Relaxed structures from a DFT study of the aqueous equilibrium [Ir(OH)2(H2O)4]⁺ ⇌ [Ir(OH)3(H2O)3] + H⁺

They can include metastable forms and fragments. Learned potentials proposed many of the starting structures.

A dissolved species (10 H, 1 Ir and 6 O atoms, charge +1, singlet), relaxed in B3LYP-D4 in a continuum of water:
17
pbc="F F F"
Ir -0.006 -0.001 0.009
O 1.934 -0.786 -0.43
O -0.128 -1.38 1.458
O 0.16 1.399 -1.599
O 0.827 1.382 1.303
O -0.847 -1.392 -1.275
O -1.788 0.824 0.408
H -0.803 -1.106 2.098
H 0.849 2.072 -1.458
H 0.115 1.945 1.665
H 2.216 -1.438 0.237
H -1.037 -2.209 -0.777
H -2.325 0.192 0.91
H 1.231 0.95 2.078
H -1.709 -1.094 -1.621
H -0.666 1.899 -1.723
H 1.976 -1.257 -1.281

A dissolved species (10 H, 1 Ir and 6 O atoms, charge +1, singlet), relaxed in B3LYP-D4 in a continuum of water:
17
pbc="F F F"
Ir 0.025 0.055 0.063
O 1.981 -0.725 -0.317
O -0.052 -1.217 1.611
O 0.2 1.433 -1.562
O 0.884 1.456 1.325
O -0.845 -1.335 -1.2
O -1.793 0.833 0.387
H -0.979 -1.408 1.819
H -0.529 2.078 -1.562
H 0.251 2.173 1.521
H 2.167 -1.502 0.24
H -0.756 -2.241 -0.851
H -2.11 0.541 1.255
H 1.084 1.049 2.189
H -1.807 -1.171 -1.249
H 0.165 1.007 -2.437
H 2.114 -1.026 -1.232

A dissolved species (10 H, 1 Ir and 6 O atoms, charge +1, singlet), relaxed in B3LYP-D4 in a continuum of water:
17
pbc="F F F"
Ir -0.022 0.035 -0.081
O -0.357 -1.984 -0.708
O -1.996 0.125 0.253
O 0.361 1.925 0.463
O 0.328 -0.582 1.864
O 2.066 -0.119 -0.521
O -0.375 0.657 -2.025
H 0.667 0.164 2.395
H -2.195 0.883 0.822
H 2.535 -0.755 0.046
H -1.297 -2.225 -0.632
H -1.337 0.704 -2.182
H -0.467 2.364 0.712
H -0.501 -0.852 2.302
H 0.12 -2.64 -0.17
H 2.522 0.731 -0.385
H -0.052 1.569 -2.154

A dissolved species (10 H, 1 Ir and 6 O atoms, charge +1, singlet), relaxed in B3LYP-D4 in a continuum of water:
17
pbc="F F F"
Ir 0.092 0.025 -0.063
O -0.621 -1.627 1.092
O 1.931 -0.924 -0.188
O 0.737 1.047 1.701
O -1.715 1.028 0.015
O 0.765 1.597 -1.109
O -0.466 -1.006 -1.688
H 0.985 1.303 -2.006
H -0.617 -0.38 -2.414
H -2.429 0.531 -0.426
H 0.004 1.363 2.257
H -1.093 -2.27 0.532
H 1.971 -1.443 -1.013
H 2.083 -1.563 0.532
H -1.252 -1.382 1.79
H 1.252 1.843 1.479
H -1.626 1.859 -0.491

A dissolved species (10 H, 1 Ir and 6 O atoms, charge +1, singlet), relaxed in B3LYP-D4 in a continuum of water:
17
pbc="F F F"
Ir -0.02 0.038 -0.073
O -0.333 -1.988 -0.685
O -1.981 0.104 0.336
O 0.328 1.949 0.418
O 0.295 -0.602 1.871
O 2.066 -0.09 -0.536
O -0.347 0.681 -2.015
H 0.824 0.037 2.383
H -2.252 1.029 0.438
H 2.528 -0.807 -0.067
H -1.28 -2.213 -0.707
H -1.27 0.524 -2.289
H -0.371 2.259 1.014
H -0.564 -0.657 2.333
H 0.071 -2.639 -0.086
H 2.534 0.726 -0.282
H -0.229 1.65 -2.057

A dissolved species with 12 outer waters (34 H, 1 Ir and 18 O atoms, charge +1, singlet), relaxed in B3LYP-D4 in a continuum of water:
53
pbc="F F F"
Ir 0.408 -0.327 -0.833
O 0.169 -2.398 -1.038
O -1.584 -0.006 -0.555
O 0.659 1.696 -0.723
O 0.71 -0.419 1.22
O 2.457 -0.669 -1.194
O 0.174 -0.279 -2.89
H 0.434 0.455 1.646
H -1.69 0.943 -0.382
H 2.906 -1.029 -0.388
H -0.771 -2.698 -1.182
H -0.783 -0.345 -3.137
H 0.466 1.984 0.188
H 0.188 -1.133 1.685
H 0.548 -2.938 -0.287
H 2.896 0.193 -1.417
H 0.557 0.535 -3.342
O 1.211 -3.752 1.014
H 0.555 -3.401 1.655
H 2.01 -3.205 1.164
O -2.5 -0.708 -2.879
H -3.222 -0.182 -3.254
H -2.31 -0.336 -1.961
O -0.092 1.89 2.098
H -1.012 1.719 2.419
H 0.406 2.29 2.849
O 3.157 -1.683 1.204
H 3.944 -1.487 1.736
H 2.442 -1.099 1.535
O -2.335 -3.159 -1.625
H -2.576 -2.364 -2.155
H -2.915 -3.126 -0.848
O -0.683 -2.332 2.481
H -0.694 -2.228 3.444
H -1.573 -2.028 2.159
O 2.996 1.883 -1.84
H 2.147 1.99 -1.306
H 3.653 2.481 -1.454
O -0.741 3.092 -2.486
H -0.264 2.598 -1.753
H -0.668 4.029 -2.253
O -2.608 1.174 2.92
H -2.796 0.349 2.411
H -3.319 1.787 2.678
O -2.821 -1.138 1.426
H -2.368 -0.74 0.61
H -3.657 -1.523 1.125
O 1.335 3.015 4.177
H 1.788 3.83 3.908
H 2.047 2.434 4.489
O 1.207 1.885 -4.014
H 0.529 2.486 -3.623
H 1.983 1.993 -3.424

A dissolved species with 12 outer waters (34 H, 1 Ir and 18 O atoms, charge +1, singlet), relaxed in B3LYP-D4 in a continuum of water:
53
pbc="F F F"
Ir 0.073 0.173 0.051
O -0.626 -1.698 -0.648
O -1.808 0.668 0.676
O 0.762 1.988 0.678
O 0.462 -0.623 1.932
O 2.006 -0.33 -0.609
O -0.265 0.919 -1.849
H 1.423 -0.504 2.24
H -2.059 1.543 0.318
H 2.245 -1.282 -0.438
H -1.623 -1.678 -0.693
H -1.157 0.653 -2.247
H 0.349 2.192 1.532
H -0.14 -0.203 2.61
H -0.402 -2.41 0.008
H 2.686 0.241 -0.174
H -0.236 1.909 -1.845
O -2.671 3.199 -0.447
H -1.777 3.514 -0.728
H -3.015 3.878 0.151
O -1.503 0.552 3.275
H -1.302 1.424 3.648
H -1.756 0.719 2.315
O -2.562 0.213 -2.904
H -3.106 1.039 -2.926
H -2.96 -0.327 -2.188
O 2.942 -0.377 2.701
H 3.246 0.38 2.153
H 3.453 -1.147 2.35
O -3.938 2.59 -2.8
H -3.574 2.875 -1.925
H -4.891 2.485 -2.657
O 2.456 -2.972 -0.364
H 1.742 -3.247 0.252
H 2.072 -3.103 -1.262
O -0.102 3.537 -1.214
H 0.489 4.238 -1.525
H 0.331 3.096 -0.416
O -3.209 -1.113 -0.569
H -3.871 -1.592 -0.05
H -2.821 -0.383 0.018
O 0.977 -2.812 -2.696
H 0.291 -2.399 -2.13
H 0.551 -3.592 -3.082
O 0.277 -3.283 1.315
H -0.207 -3.948 1.827
H 0.303 -2.461 1.854
O 3.33 1.568 0.803
H 3.904 2.28 0.487
H 2.385 1.914 0.8
O 4.411 -2.404 1.537
H 4.575 -3.202 2.061
H 3.838 -2.699 0.796

A dissolved species with 12 outer waters (34 H, 1 Ir and 18 O atoms, charge +1, singlet), relaxed in B3LYP-D4 in a continuum of water:
53
pbc="F F F"
Ir -0.413 0.501 0.689
O -0.752 -1.469 0.048
O -2.261 0.574 1.55
O -0.088 2.426 1.294
O 0.406 -0.181 2.47
O 1.478 0.411 -0.249
O -1.221 1.166 -1.102
H 0.396 0.548 3.154
H -2.17 0.967 2.432
H 2.102 -0.154 0.3
H -1.524 -1.86 0.527
H -2.109 1.594 -0.932
H -0.865 2.956 1.059
H -0.078 -0.973 2.862
H 0.011 -2.101 0.165
H 1.875 1.323 -0.29
H -0.643 1.852 -1.581
O 0.377 2.079 3.857
H -0.413 2.231 4.397
H 0.141 2.395 2.935
O -3.525 2.1 -0.18
H -4.317 1.661 -0.525
H -3.21 1.534 0.587
O 1.493 1.49 -4.351
H 1.54 0.64 -3.847
H 2.414 1.747 -4.506
O 0.258 2.913 -2.346
H 0.719 2.455 -3.092
H 0.963 3.108 -1.69
O 2.822 -1.173 1.389
H 2.185 -0.87 2.067
H 2.401 -1.997 1.045
O 1.318 -0.767 -2.793
H 0.344 -0.87 -2.931
H 1.39 -0.355 -1.903
O 2.243 -3.282 -2.274
H 1.793 -3.908 -2.861
H 1.917 -2.386 -2.547
O 1.315 -3.159 0.246
H 1.65 -3.317 -0.679
H 1.149 -4.032 0.632
O -1.421 -0.795 -3.079
H -1.481 -0.135 -2.352
H -1.809 -1.603 -2.709
O -0.853 -2.265 3.486
H -0.35 -3.08 3.334
H -1.646 -2.335 2.904
O 1.965 3.033 -0.177
H 1.209 2.97 0.487
H 2.691 3.514 0.245
O -2.848 -1.957 1.662
H -2.806 -0.949 1.681
H -3.765 -2.215 1.49
